Relaxed structures from a DFT study of Ti at the coincidence interface of Ru(0001) with β-Si3N4(0001)

They can include metastable forms and reference structures, such as a clean host or a free molecule. Learned potentials proposed many of the starting structures, and made any amorphous part.

A periodic cell (N96Ru150Si72Ti), relaxed in r2SCAN with the first 67 atoms held:
319
Lattice="13.5215 0 0 -6.7608 11.71 0 0 0 24.551" pbc="T T T"
Ru 2.24 0.791 0.638
Ru 4.955 5.45 0.638
Ru -3.128 5.488 0.618
Ru -0.438 5.472 0.638
Ru 6.314 7.772 0.618
Ru -3.189 10.163 0.618
Ru 4.944 0.763 0.735
Ru -0.457 0.888 0.662
Ru -1.814 3.144 0.735
Ru 6.22 3.066 0.662
Ru 9.002 3.11 0.68
Ru 7.588 5.405 0.707
Ru -1.715 7.775 0.707
Ru 0.995 7.759 0.662
Ru 3.627 7.806 0.735
Ru -0.434 10.147 0.68
Ru -5.877 10.243 0.707
Ru 4.95 10.166 0.68
Ru 7.614 0.785 0.839
Ru 10.392 0.82 0.839
Ru 3.578 3.05 0.823
Ru 0.849 3.183 0.823
Ru 2.329 5.48 0.823
Ru -4.508 7.808 0.788
Ru 2.273 10.108 0.839
N 11.282 1.07 21.818
N 2.063 1.39 21.819
N 6.953 1.432 21.818
N 4.525 4.998 21.819
N 0.169 5.326 21.819
N 8.827 5.316 21.804
N -2.257 8.893 21.804
N 2.044 9.211 21.818
N 6.948 9.215 21.804
Si 9.543 3.704 21.879
Si -1.563 5.524 21.944
Si 5.563 6.399 21.944
Si 5.194 9.401 21.879
Si -1.219 10.318 21.879
Si -4.003 11.5 21.944
N 4.497 0.027 22.009
Si 5.221 1.648 21.953
Si -1.186 2.462 21.953
N -2.228 3.9 22.009
Si 2.723 7.603 21.953
N 4.488 7.787 22.009
N 9.013 0.001 23.216
Si 10.805 0.17 23.215
Si 7.971 1.469 23.215
N 8.974 2.833 23.203
N 2.252 3.904 23.213
Si 8.375 6.158 23.232
N -4.508 7.808 23.184
Si -2.761 8.08 23.232
Si 7.904 9.185 23.232
Si 1.502 10.075 23.215
N -0.181 10.261 23.203
N 4.724 10.329 23.203
Si 1.597 2.174 23.281
Si 4.079 4.202 23.281
Si 1.082 5.337 23.281
N -0.166 2.264 23.372
N 4.882 2.631 23.372
N -2.109 6.414 23.38
N 6.606 6.427 23.38
N 2.041 6.818 23.372
N -4.501 10.583 23.38
Ru 10.341 3.924 2.736
Ru 4.987 8.604 2.733
Ru -1.803 10.904 2.735
Ru 0.915 1.544 2.779
Ru 3.595 1.511 2.801
Ru 6.29 1.573 2.784
Ru 11.736 1.582 2.784
Ru -0.494 3.945 2.804
Ru 2.255 3.909 2.818
Ru 4.968 3.929 2.777
Ru 7.652 3.894 2.759
Ru -1.826 6.239 2.842
Ru 0.878 6.248 2.777
Ru 9.013 6.206 2.756
Ru 3.658 6.267 2.804
Ru 6.315 6.274 2.839
Ru -3.116 8.61 2.754
Ru -0.431 8.59 2.761
Ru 2.258 8.569 2.782
Ru 7.626 8.616 2.754
Ru -4.487 10.921 2.84
Ru 6.302 10.952 2.761
Ru 8.995 1.588 2.859
Ru 0.895 10.905 2.859
Ru 3.634 10.943 2.858
Ru -0.454 0.789 4.92
Ru 2.249 0.782 4.908
Ru 4.962 0.777 4.929
Ru 7.646 0.784 4.925
Ru 10.369 0.802 4.926
Ru 0.887 3.123 4.917
Ru 3.619 3.121 4.919
Ru 6.311 3.127 4.917
Ru 11.706 3.13 4.934
Ru 9.016 3.151 4.92
Ru -0.453 5.476 4.907
Ru 2.253 5.486 4.923
Ru 4.963 5.47 4.907
Ru 7.668 5.464 4.903
Ru 10.355 5.46 4.922
Ru -4.506 7.813 4.903
Ru -1.802 7.821 4.902
Ru 0.901 7.812 4.922
Ru 3.608 7.822 4.926
Ru 6.305 7.825 4.913
Ru -3.142 10.149 4.909
Ru -0.472 10.146 4.919
Ru 2.258 10.14 4.925
Ru 4.973 10.139 4.917
Ru 7.652 10.155 4.904
Ru 2.252 3.915 7.042
Ru 9.021 6.275 7.047
Ru -3.171 8.594 7.048
Ru 7.674 8.584 7.036
Ru 6.305 10.94 7.05
Ru 0.905 1.583 7.085
Ru 3.609 1.588 7.074
Ru 6.319 1.597 7.077
Ru 9.021 1.576 7.079
Ru 11.734 1.567 7.075
Ru -0.436 3.905 7.084
Ru 4.963 3.915 7.074
Ru 7.673 3.914 7.062
Ru 10.377 3.9 7.074
Ru 3.588 6.248 7.083
Ru -1.801 6.266 7.079
Ru 0.906 6.255 7.084
Ru 6.321 6.254 7.073
Ru -0.454 8.603 7.063
Ru 2.233 8.588 7.079
Ru 4.943 8.588 7.06
Ru -4.503 10.94 7.066
Ru -1.797 10.949 7.068
Ru 0.895 10.941 7.073
Ru 3.596 10.942 7.062
Ru 6.326 7.837 9.143
Ru 4.923 10.147 9.137
Ru 7.63 10.115 9.114
Ru -0.425 0.768 9.214
Ru 2.253 0.808 9.16
Ru 4.972 0.85 9.183
Ru 7.675 0.801 9.192
Ru 10.375 0.787 9.202
Ru -1.739 3.098 9.208
Ru 0.903 3.114 9.243
Ru 9.018 3.124 9.205
Ru 3.631 3.155 9.218
Ru 6.334 3.175 9.237
Ru -0.427 5.466 9.16
Ru 4.946 5.467 9.15
Ru 7.725 5.47 9.152
Ru 10.353 5.483 9.154
Ru -4.512 7.826 9.248
Ru 0.863 7.814 9.244
Ru 3.539 7.783 9.195
Ru -1.83 7.874 9.157
Ru -3.162 10.139 9.151
Ru -0.446 10.163 9.2
Ru 2.232 10.158 9.197
Ru 2.227 5.49 9.253
Ru -1.834 6.286 11.117
Ru 6.367 6.283 11.106
Ru -4.538 10.89 11.137
Ru 3.659 1.647 11.238
Ru 2.274 3.892 11.243
Ru 10.505 3.919 11.226
Ru 4.902 8.495 11.209
Ru 3.552 10.947 11.227
Ru 6.309 10.891 11.219
Ru -1.869 11.043 11.211
Ru 11.723 1.443 11.28
Ru 9.047 1.531 11.25
Ru 6.434 1.64 11.265
Ru 4.964 3.985 11.339
Ru 7.696 4.013 11.322
Ru 9.041 6.201 11.309
Ru -3.113 8.649 11.319
Ru -0.533 8.573 11.313
Ru 7.591 8.644 11.323
Ru 2.14 8.67 11.276
Ru 0.935 10.992 11.254
Ru 1.011 1.549 11.41
Ru -0.316 3.919 11.408
Ru 0.84 6.232 11.357
Ru 3.556 6.166 11.359
N 4.514 5.002 13.226
N 0.149 5.273 13.228
N 8.659 5.258 13.225
N 6.823 1.388 13.32
Si 5.117 1.579 13.301
Si -1.168 2.678 13.312
Si 9.366 3.693 13.294
Si -1.588 5.578 13.279
Si 5.638 6.345 13.274
Si 2.847 7.532 13.309
N -2.168 8.79 13.25
N 2.197 9.12 13.332
Si 5.295 9.449 13.287
Si -1.135 10.163 13.291
Si -3.995 11.425 13.29
N 11.637 1.078 13.401
N 1.77 1.188 13.41
N 11.125 3.96 13.39
N 4.623 7.832 13.363
N 7.011 9.4 13.367
N -2.242 11.59 13.362
Ti -6.749 11.699 13.474
N 9.04 0.003 14.536
N 2.257 3.881 14.526
Si 7.916 1.386 14.62
Si 3.995 4.104 14.618
Si 1.202 5.29 14.617
Si 8.282 6.168 14.638
N 9.038 7.761 14.604
Si -2.732 7.957 14.646
Si 1.607 10.059 14.616
Si 10.769 0.261 14.656
Si 1.552 2.304 14.712
N 4.651 2.475 14.722
N 8.962 2.801 14.71
N -2.026 6.382 14.749
N 6.562 6.373 14.745
N 2.264 6.69 14.722
Si 8.022 9.16 14.717
N -0.147 10.23 14.703
N 4.877 10.413 14.693
N -0.182 2.523 14.773
N -4.567 10.648 14.772
N 11.27 1.057 16.136
N 6.973 1.415 16.11
Si 5.219 1.611 16.137
Si 9.5 3.7 16.121
N 11.261 3.896 16.132
N 4.511 4.935 16.096
N 0.234 5.326 16.101
N 8.777 5.308 16.096
Si -1.526 5.506 16.149
Si 5.542 6.375 16.14
Si 2.747 7.612 16.133
N 4.507 7.82 16.102
N -2.243 8.839 16.096
N 2.056 9.236 16.109
N 7.003 9.216 16.147
Si 5.256 9.424 16.137
Si -1.196 10.265 16.113
N -2.248 11.698 16.113
N 2.022 1.422 16.155
Si -1.218 2.487 16.18
Si -4.003 11.522 16.177
Si 7.966 1.421 17.539
N 2.256 3.902 17.53
Si 4.015 4.088 17.54
Si 1.215 5.331 17.543
Si 8.297 6.18 17.531
N -4.498 7.794 17.532
Si -2.741 7.986 17.536
Si 1.544 10.087 17.538
N 2.254 11.706 17.527
Si 10.768 0.19 17.557
Si 1.539 2.291 17.581
N -0.22 2.459 17.605
N 4.743 2.477 17.576
N 8.999 2.857 17.557
N -2.007 6.378 17.58
N 6.534 6.357 17.576
N 2.243 6.769 17.576
Si 7.988 9.22 17.574
N -0.217 10.257 17.551
N 4.755 10.293 17.555
N -4.514 10.668 17.603
N 4.508 0.001 19.03
N 11.285 1.034 18.991
N 2.02 1.419 19.007
N 6.982 1.448 18.98
Si 5.223 1.619 19.027
Si -1.212 2.476 19.044
Si 9.511 3.71 18.993
N -2.252 3.903 19.035
N 4.523 4.936 18.982
N 0.225 5.349 18.984
N 8.774 5.319 18.969
Si -1.535 5.517 19.027
Si 5.55 6.375 19.023
Si 2.749 7.614 19.025
N 4.508 7.802 19.024
N -2.236 8.84 18.97
N 2.016 9.224 18.979
N 6.984 9.248 18.989
Si 5.222 9.417 18.998
Si -1.21 10.282 18.989
Si -4.005 11.521 19.041
Si 10.773 0.179 20.416
Si 7.975 1.435 20.411
Si 1.539 2.29 20.433
N 9.017 2.864 20.42
N 2.253 3.906 20.442
Si 4.012 4.094 20.421
Si 1.21 5.333 20.422
Si 8.297 6.192 20.399
N -4.505 7.805 20.419
Si -2.75 7.992 20.401
Si 7.98 9.23 20.413
Si 1.528 10.091 20.41
N -0.23 10.28 20.418
N 4.73 10.273 20.419
N 2.251 11.709 20.436
N -0.215 2.465 20.477
N 4.737 2.486 20.468
N -2.028 6.381 20.465
N 6.541 6.373 20.465
N 2.241 6.764 20.467
N -4.509 10.661 20.474

A periodic cell (N96Ru149Si72Ti), relaxed in r2SCAN with the first 67 atoms held:
318
Lattice="13.5215 0 0 -6.7608 11.71 0 0 0 24.551" pbc="T T T"
Ru 2.24 0.791 0.638
Ru 4.955 5.45 0.638
Ru -3.128 5.488 0.618
Ru -0.438 5.472 0.638
Ru 6.314 7.772 0.618
Ru -3.189 10.163 0.618
Ru 4.944 0.763 0.735
Ru -0.457 0.888 0.662
Ru -1.814 3.144 0.735
Ru 6.22 3.066 0.662
Ru 9.002 3.11 0.68
Ru 7.588 5.405 0.707
Ru -1.715 7.775 0.707
Ru 0.995 7.759 0.662
Ru 3.627 7.806 0.735
Ru -0.434 10.147 0.68
Ru -5.877 10.243 0.707
Ru 4.95 10.166 0.68
Ru 7.614 0.785 0.839
Ru 10.392 0.82 0.839
Ru 3.578 3.05 0.823
Ru 0.849 3.183 0.823
Ru 2.329 5.48 0.823
Ru -4.508 7.808 0.788
Ru 2.273 10.108 0.839
N 11.282 1.07 21.818
N 2.063 1.39 21.819
N 6.953 1.432 21.818
N 4.525 4.998 21.819
N 0.169 5.326 21.819
N 8.827 5.316 21.804
N -2.257 8.893 21.804
N 2.044 9.211 21.818
N 6.948 9.215 21.804
Si 9.543 3.704 21.879
Si -1.563 5.524 21.944
Si 5.563 6.399 21.944
Si 5.194 9.401 21.879
Si -1.219 10.318 21.879
Si -4.003 11.5 21.944
N 4.497 0.027 22.009
Si 5.221 1.648 21.953
Si -1.186 2.462 21.953
N -2.228 3.9 22.009
Si 2.723 7.603 21.953
N 4.488 7.787 22.009
N 9.013 0.001 23.216
Si 10.805 0.17 23.215
Si 7.971 1.469 23.215
N 8.974 2.833 23.203
N 2.252 3.904 23.213
Si 8.375 6.158 23.232
N -4.508 7.808 23.184
Si -2.761 8.08 23.232
Si 7.904 9.185 23.232
Si 1.502 10.075 23.215
N -0.181 10.261 23.203
N 4.724 10.329 23.203
Si 1.597 2.174 23.281
Si 4.079 4.202 23.281
Si 1.082 5.337 23.281
N -0.166 2.264 23.372
N 4.882 2.631 23.372
N -2.109 6.414 23.38
N 6.606 6.427 23.38
N 2.041 6.818 23.372
N -4.501 10.583 23.38
Ru 10.34 3.92 2.736
Ru 4.986 8.604 2.736
Ru -1.803 10.902 2.737
Ru 0.915 1.544 2.778
Ru 3.597 1.51 2.806
Ru 6.291 1.571 2.788
Ru 11.735 1.58 2.788
Ru -0.493 3.941 2.806
Ru 2.254 3.906 2.819
Ru 4.968 3.927 2.778
Ru 7.652 3.891 2.761
Ru -1.826 6.239 2.841
Ru 0.878 6.248 2.78
Ru 9.012 6.205 2.768
Ru 3.657 6.267 2.808
Ru 6.314 6.273 2.837
Ru -3.113 8.611 2.756
Ru -0.434 8.588 2.765
Ru 2.258 8.569 2.786
Ru 7.625 8.616 2.755
Ru -4.487 10.919 2.841
Ru 6.301 10.948 2.763
Ru 8.994 1.586 2.865
Ru 0.895 10.904 2.863
Ru 3.633 10.942 2.862
Ru -0.453 0.787 4.922
Ru 2.25 0.781 4.907
Ru 4.961 0.776 4.934
Ru 7.646 0.782 4.934
Ru 10.368 0.798 4.933
Ru 0.886 3.121 4.924
Ru 3.617 3.119 4.925
Ru 6.309 3.122 4.925
Ru 9.014 3.147 4.934
Ru 11.71 3.124 4.934
Ru -0.453 5.472 4.908
Ru 2.252 5.481 4.924
Ru 4.959 5.466 4.908
Ru 7.664 5.461 4.903
Ru 10.354 5.458 4.919
Ru -4.509 7.811 4.902
Ru -1.802 7.819 4.916
Ru 0.901 7.809 4.928
Ru 3.609 7.82 4.933
Ru 6.303 7.824 4.927
Ru -0.471 10.143 4.926
Ru 2.26 10.14 4.934
Ru 4.973 10.139 4.922
Ru -3.142 10.153 4.918
Ru 7.649 10.156 4.903
Ru 2.255 3.911 7.043
Ru -3.161 8.595 7.037
Ru 7.67 8.586 7.042
Ru 0.902 1.573 7.088
Ru 3.611 1.588 7.091
Ru 6.316 1.59 7.091
Ru 9.021 1.572 7.097
Ru 11.737 1.555 7.088
Ru -0.435 3.895 7.097
Ru 4.958 3.904 7.087
Ru 7.675 3.907 7.056
Ru 10.373 3.889 7.058
Ru 3.585 6.248 7.088
Ru -1.798 6.261 7.074
Ru 0.908 6.252 7.089
Ru 6.31 6.254 7.062
Ru 9.02 6.265 7.059
Ru -0.456 8.601 7.075
Ru 2.234 8.587 7.09
Ru 4.941 8.596 7.074
Ru -4.512 10.934 7.079
Ru 0.899 10.938 7.088
Ru 3.603 10.931 7.087
Ru 6.303 10.932 7.063
Ru -1.79 10.951 7.072
Ru 4.932 5.45 9.145
Ru 7.728 5.462 9.133
Ru 10.337 5.467 9.14
Ru 6.323 7.825 9.149
Ru -3.15 10.148 9.145
Ru 7.624 10.111 9.146
Ru -0.427 0.756 9.241
Ru 2.25 0.809 9.16
Ru 7.663 0.797 9.215
Ru 10.378 0.775 9.212
Ru 4.965 0.862 9.209
Ru -1.744 3.089 9.202
Ru 9.017 3.136 9.222
Ru -0.429 5.458 9.154
Ru 0.859 7.81 9.248
Ru 3.54 7.781 9.21
Ru 9.01 7.809 9.196
Ru -1.841 7.864 9.165
Ru 2.239 10.149 9.217
Ru -0.444 10.16 9.213
Ru 4.945 10.16 9.207
Ru 0.904 3.097 9.263
Ru 3.639 3.145 9.262
Ru 6.337 3.172 9.252
Ru 2.223 5.489 9.262
Ru -1.86 6.271 11.111
Ru 6.355 6.266 11.082
Ru -4.516 10.88 11.107
Ru 10.503 3.884 11.224
Ru 4.898 8.482 11.218
Ru -1.865 11.057 11.221
Ru 11.726 1.422 11.28
Ru 9.045 1.522 11.261
Ru 6.434 1.645 11.288
Ru 2.261 3.908 11.257
Ru 7.721 4.005 11.33
Ru -0.553 8.556 11.332
Ru 7.591 8.612 11.305
Ru -3.113 8.662 11.311
Ru 2.131 8.659 11.287
Ru 3.547 10.94 11.262
Ru 6.377 10.875 11.318
Ru 0.934 10.982 11.267
Ru 0.974 1.514 11.357
Ru 3.563 1.664 11.382
Ru -0.346 3.909 11.38
Ru 4.978 4.001 11.352
Ru 0.815 6.225 11.354
Ru 3.547 6.17 11.378
Ti 9.029 6.262 11.598
N 2.106 1.385 13.22
N 4.527 5.029 13.223
N 0.147 5.292 13.218
N -2.148 8.77 13.226
N 7.017 9.36 13.23
N 11.319 1.199 13.32
N 6.823 1.386 13.325
Si 5.113 1.551 13.33
Si -1.204 2.598 13.327
Si 9.383 3.699 13.32
N 8.702 5.278 13.309
Si -1.594 5.575 13.282
Si 5.66 6.377 13.277
Si 2.88 7.546 13.329
N 2.166 9.108 13.323
Si 5.31 9.525 13.311
Si -1.146 10.165 13.308
Si -4.042 11.446 13.28
N 11.147 3.955 13.37
N 4.651 7.871 13.356
N -2.247 11.565 13.357
N 2.259 3.903 14.513
Si 10.771 0.248 14.624
Si 7.922 1.38 14.632
Si 1.576 2.292 14.617
Si 3.997 4.116 14.616
Si 1.203 5.299 14.613
N -4.498 7.795 14.572
Si -2.739 7.967 14.641
Si 8.003 9.24 14.641
Si 1.605 10.058 14.626
N 2.258 11.701 14.551
N -0.17 2.512 14.723
N 4.672 2.491 14.726
N 8.943 2.814 14.724
Si 8.286 6.195 14.7
N -2.039 6.385 14.749
N 2.274 6.696 14.722
N -0.152 10.222 14.707
N 4.751 10.357 14.706
N -4.504 10.643 14.745
N 6.565 6.374 14.758
N 4.522 -0.001 16.111
N 11.274 1.05 16.112
N 2.028 1.429 16.096
N 6.975 1.417 16.118
Si 5.225 1.621 16.143
Si -1.2 2.467 16.141
Si 9.506 3.698 16.131
N 11.27 3.888 16.117
N 4.512 4.937 16.099
N 0.233 5.336 16.095
N 8.79 5.318 16.13
Si -1.529 5.503 16.147
Si 5.537 6.377 16.15
Si 2.747 7.609 16.142
N 4.503 7.811 16.112
N -2.24 8.842 16.092
N 2.043 9.224 16.115
N 6.99 9.241 16.091
Si 5.23 9.431 16.117
Si -1.197 10.272 16.117
Si -3.999 11.529 16.143
Si 10.775 0.191 17.537
Si 7.97 1.419 17.543
Si 1.542 2.284 17.538
N 2.256 3.9 17.52
Si 4.012 4.09 17.539
Si 1.214 5.327 17.538
N -4.505 7.804 17.52
Si -2.745 7.99 17.53
Si 7.977 9.235 17.53
Si 1.545 10.087 17.538
N 2.257 11.705 17.53
N -0.217 2.455 17.581
N 4.743 2.482 17.582
N 9.001 2.858 17.565
Si 8.297 6.188 17.552
N -2.011 6.378 17.579
N 6.534 6.36 17.585
N 2.241 6.764 17.581
N -0.217 10.259 17.554
N 4.748 10.289 17.553
N -4.516 10.677 17.578
N 4.506 0.001 19.029
N 11.289 1.033 18.98
N 2.019 1.421 18.983
N 6.982 1.447 18.983
Si 5.222 1.618 19.027
Si -1.206 2.474 19.026
Si 9.515 3.711 18.996
N -2.249 3.903 19.031
N 4.52 4.938 18.983
N 0.225 5.346 18.982
N 8.777 5.322 18.982
Si -1.535 5.518 19.024
Si 5.546 6.377 19.026
Si 2.748 7.613 19.027
N 4.506 7.803 19.03
N -2.238 8.84 18.967
N 2.014 9.222 18.982
N 6.985 9.253 18.968
Si 5.222 9.419 18.989
Si -1.211 10.284 18.989
Si -4.01 11.522 19.023
N 9.014 -0.001 20.439
Si 10.777 0.18 20.407
Si 7.977 1.435 20.41
Si 1.539 2.285 20.418
N 9.019 2.863 20.424
N 2.253 3.903 20.442
Si 4.011 4.093 20.419
Si 1.209 5.33 20.419
Si 8.296 6.196 20.404
N -4.508 7.808 20.418
Si -2.752 7.992 20.398
Si 7.976 9.235 20.398
Si 1.528 10.092 20.408
N -0.231 10.28 20.42
N 4.734 10.273 20.419
N -0.216 2.461 20.47
N 4.736 2.485 20.47
N -2.029 6.382 20.466
N 6.54 6.375 20.469
N 2.24 6.762 20.471
N -4.512 10.666 20.467

A periodic cell (N96Ru149Si72Ti), relaxed in r2SCAN with the first 67 atoms held:
318
Lattice="13.5215 0 0 -6.7608 11.71 0 0 0 24.551" pbc="T T T"
Ru 2.24 0.791 0.638
Ru 4.955 5.45 0.638
Ru -3.128 5.488 0.618
Ru -0.438 5.472 0.638
Ru 6.314 7.772 0.618
Ru -3.189 10.163 0.618
Ru 4.944 0.763 0.735
Ru -0.457 0.888 0.662
Ru -1.814 3.144 0.735
Ru 6.22 3.066 0.662
Ru 9.002 3.11 0.68
Ru 7.588 5.405 0.707
Ru -1.715 7.775 0.707
Ru 0.995 7.759 0.662
Ru 3.627 7.806 0.735
Ru -0.434 10.147 0.68
Ru -5.877 10.243 0.707
Ru 4.95 10.166 0.68
Ru 7.614 0.785 0.839
Ru 10.392 0.82 0.839
Ru 3.578 3.05 0.823
Ru 0.849 3.183 0.823
Ru 2.329 5.48 0.823
Ru -4.508 7.808 0.788
Ru 2.273 10.108 0.839
N 11.282 1.07 21.818
N 2.063 1.39 21.819
N 6.953 1.432 21.818
N 4.525 4.998 21.819
N 0.169 5.326 21.819
N 8.827 5.316 21.804
N -2.257 8.893 21.804
N 2.044 9.211 21.818
N 6.948 9.215 21.804
Si 9.543 3.704 21.879
Si -1.563 5.524 21.944
Si 5.563 6.399 21.944
Si 5.194 9.401 21.879
Si -1.219 10.318 21.879
Si -4.003 11.5 21.944
N 4.497 0.027 22.009
Si 5.221 1.648 21.953
Si -1.186 2.462 21.953
N -2.228 3.9 22.009
Si 2.723 7.603 21.953
N 4.488 7.787 22.009
N 9.013 0.001 23.216
Si 10.805 0.17 23.215
Si 7.971 1.469 23.215
N 8.974 2.833 23.203
N 2.252 3.904 23.213
Si 8.375 6.158 23.232
N -4.508 7.808 23.184
Si -2.761 8.08 23.232
Si 7.904 9.185 23.232
Si 1.502 10.075 23.215
N -0.181 10.261 23.203
N 4.724 10.329 23.203
Si 1.597 2.174 23.281
Si 4.079 4.202 23.281
Si 1.082 5.337 23.281
N -0.166 2.264 23.372
N 4.882 2.631 23.372
N -2.109 6.414 23.38
N 6.606 6.427 23.38
N 2.041 6.818 23.372
N -4.501 10.583 23.38
Ru 10.342 3.922 2.738
Ru 4.986 8.602 2.737
Ru -1.804 10.902 2.737
Ru 0.917 1.542 2.778
Ru 3.595 1.507 2.807
Ru 6.29 1.57 2.788
Ru 11.736 1.579 2.789
Ru -0.493 3.943 2.807
Ru 2.254 3.905 2.828
Ru 4.969 3.929 2.779
Ru 7.65 3.89 2.764
Ru -1.823 6.234 2.848
Ru 0.878 6.245 2.779
Ru 9.013 6.203 2.757
Ru 3.661 6.264 2.808
Ru 6.31 6.27 2.846
Ru -3.115 8.609 2.757
Ru -0.429 8.588 2.764
Ru 2.259 8.567 2.787
Ru 7.626 8.614 2.756
Ru -4.486 10.921 2.847
Ru 6.301 10.949 2.764
Ru 8.995 1.583 2.864
Ru 0.895 10.903 2.863
Ru 3.635 10.941 2.862
Ru 2.25 0.781 4.926
Ru 4.962 0.772 4.936
Ru 7.647 0.78 4.932
Ru 10.371 0.796 4.931
Ru 13.068 0.783 4.928
Ru 0.89 3.119 4.928
Ru 3.614 3.119 4.93
Ru 6.311 3.121 4.928
Ru 9.016 3.145 4.922
Ru 11.708 3.123 4.938
Ru -0.45 5.47 4.926
Ru 2.254 5.476 4.93
Ru 4.962 5.463 4.928
Ru 7.666 5.457 4.906
Ru 10.357 5.454 4.922
Ru -4.508 7.808 4.904
Ru -1.799 7.817 4.904
Ru 0.902 7.809 4.927
Ru 3.611 7.817 4.937
Ru 6.304 7.82 4.921
Ru -3.142 10.147 4.921
Ru -0.47 10.142 4.922
Ru 2.262 10.137 4.932
Ru 4.974 10.136 4.922
Ru 7.651 10.15 4.906
Ru 9.021 6.266 7.045
Ru -3.169 8.585 7.044
Ru 7.677 8.578 7.045
Ru 0.904 1.566 7.087
Ru 3.612 1.582 7.092
Ru 6.316 1.586 7.094
Ru 9.023 1.566 7.088
Ru 11.741 1.552 7.095
Ru -0.436 3.896 7.093
Ru 2.255 3.906 7.091
Ru 4.957 3.904 7.085
Ru 7.674 3.901 7.068
Ru 10.378 3.89 7.072
Ru 0.906 6.247 7.086
Ru 3.592 6.243 7.091
Ru 6.316 6.242 7.088
Ru -1.795 6.254 7.087
Ru -0.449 8.6 7.067
Ru 2.235 8.582 7.093
Ru 4.944 8.59 7.071
Ru -4.511 10.934 7.087
Ru -1.793 10.947 7.071
Ru 0.899 10.936 7.084
Ru 3.607 10.927 7.087
Ru 6.304 10.928 7.066
Ru 10.348 5.473 9.146
Ru 6.326 7.821 9.146
Ru -3.148 10.13 9.146
Ru -0.428 0.746 9.246
Ru 2.253 0.817 9.175
Ru 7.667 0.797 9.215
Ru 10.378 0.774 9.215
Ru 4.967 0.854 9.214
Ru -1.745 3.083 9.216
Ru 9.022 3.114 9.21
Ru 6.333 3.16 9.244
Ru 4.932 5.448 9.175
Ru -0.42 5.452 9.176
Ru 7.731 5.458 9.152
Ru -4.506 7.809 9.231
Ru 0.862 7.811 9.244
Ru 3.541 7.781 9.213
Ru -1.828 7.87 9.15
Ru 2.242 10.146 9.214
Ru 7.622 10.097 9.151
Ru -0.444 10.161 9.207
Ru 4.948 10.152 9.209
Ru 0.936 3.111 9.267
Ru 3.604 3.161 9.267
Ru 2.224 5.446 9.264
Ru -1.842 6.285 11.108
Ru 6.367 6.267 11.108
Ru -4.516 10.878 11.107
Ru 10.496 3.92 11.221
Ru 4.907 8.473 11.221
Ru -1.872 11.033 11.222
Ru 11.732 1.423 11.286
Ru 0.967 1.503 11.342
Ru 9.041 1.508 11.267
Ru 6.428 1.644 11.286
Ru 4.985 3.99 11.341
Ru 7.697 4.004 11.328
Ru 0.82 6.23 11.342
Ru 9.042 6.197 11.308
Ru -3.118 8.637 11.311
Ru -0.549 8.575 11.321
Ru 7.604 8.594 11.31
Ru 2.13 8.651 11.285
Ru 3.549 10.941 11.264
Ru 6.381 10.853 11.323
Ru 0.937 10.977 11.264
Ru 3.564 1.663 11.36
Ru -0.331 3.904 11.366
Ru 3.539 6.159 11.357
Ti 2.258 3.904 11.824
N 2.099 1.411 13.218
N 4.491 5.016 13.218
N 0.169 5.286 13.217
N 8.668 5.285 13.223
N -2.158 8.773 13.227
N 7.001 9.366 13.225
N 11.311 1.212 13.324
N 6.818 1.387 13.323
Si 5.111 1.552 13.324
Si -1.214 2.608 13.322
Si 9.379 3.721 13.307
Si -1.575 5.586 13.271
Si 5.621 6.375 13.27
Si 2.861 7.555 13.323
N 2.154 9.118 13.324
Si 5.292 9.532 13.308
Si -1.156 10.167 13.31
Si -4.051 11.461 13.271
N 11.145 3.978 13.357
N 4.63 7.875 13.356
N -2.257 11.571 13.358
N 2.253 3.905 14.39
N 9.013 0.001 14.553
Si 10.765 0.255 14.625
Si 7.918 1.391 14.626
Si 1.552 2.28 14.622
Si 4.01 4.11 14.622
Si 1.196 5.323 14.621
Si 8.274 6.204 14.634
N 9.012 7.807 14.578
Si -2.754 7.97 14.636
Si 7.994 9.248 14.635
Si 1.597 10.068 14.626
N -0.181 2.52 14.727
N 4.67 2.49 14.728
N 8.935 2.831 14.708
N -2.032 6.392 14.738
N 6.547 6.37 14.737
N 2.269 6.705 14.727
N -0.159 10.228 14.707
N 4.743 10.364 14.707
N -4.52 10.661 14.737
N 4.517 0.002 16.111
N 11.267 1.056 16.114
N 2.024 1.44 16.095
N 6.973 1.425 16.115
Si 5.225 1.62 16.145
Si -1.212 2.473 16.144
Si 9.495 3.713 16.116
N 11.262 3.895 16.111
N 4.501 4.939 16.095
N 0.232 5.335 16.095
N 8.781 5.331 16.088
Si -1.537 5.508 16.139
Si 5.535 6.384 16.139
Si 2.744 7.621 16.144
N 4.499 7.817 16.11
N -2.248 8.845 16.09
N 2.039 9.232 16.115
N 6.984 9.247 16.089
Si 5.226 9.438 16.116
Si -1.203 10.273 16.117
Si -4.002 11.532 16.139
N 9.013 0.001 17.531
Si 10.77 0.194 17.539
Si 7.968 1.426 17.539
Si 1.533 2.289 17.539
N 2.252 3.905 17.494
Si 4.011 4.09 17.539
Si 1.213 5.335 17.539
Si 8.295 6.192 17.526
N -4.508 7.808 17.518
Si -2.75 7.994 17.527
Si 7.973 9.237 17.526
Si 1.541 10.093 17.539
N -0.223 2.46 17.581
N 4.741 2.483 17.581
N 8.995 2.868 17.553
N -2.012 6.382 17.573
N 6.53 6.359 17.573
N 2.239 6.77 17.581
N -0.222 10.262 17.554
N 4.744 10.293 17.553
N -4.521 10.683 17.573
N 4.504 0.003 19.028
N 11.286 1.036 18.981
N 2.016 1.426 18.98
N 6.981 1.452 18.981
Si 5.221 1.62 19.028
Si -1.21 2.476 19.027
Si 9.511 3.716 18.989
N -2.252 3.905 19.027
N 4.517 4.939 18.98
N 0.224 5.348 18.98
N 8.775 5.327 18.965
Si -1.538 5.52 19.021
Si 5.547 6.379 19.02
Si 2.747 7.617 19.027
N 4.505 7.805 19.027
N -2.241 8.842 18.966
N 2.012 9.226 18.981
N 6.984 9.254 18.966
Si 5.22 9.422 18.989
Si -1.214 10.285 18.989
Si -4.012 11.524 19.021
N 9.013 0.001 20.439
Si 10.776 0.181 20.409
Si 7.976 1.438 20.409
Si 1.538 2.286 20.419
N 9.018 2.868 20.419
N 2.252 3.905 20.434
Si 4.011 4.095 20.419
Si 1.208 5.332 20.419
Si 8.296 6.195 20.397
N -4.508 7.808 20.416
Si -2.753 7.993 20.397
Si 7.975 9.235 20.397
Si 1.527 10.094 20.409
N -0.232 10.281 20.419
N 4.733 10.274 20.419
N -0.217 2.463 20.47
N 4.736 2.487 20.47
N -2.029 6.382 20.464
N 6.539 6.373 20.464
N 2.239 6.764 20.47
N -4.514 10.668 20.464
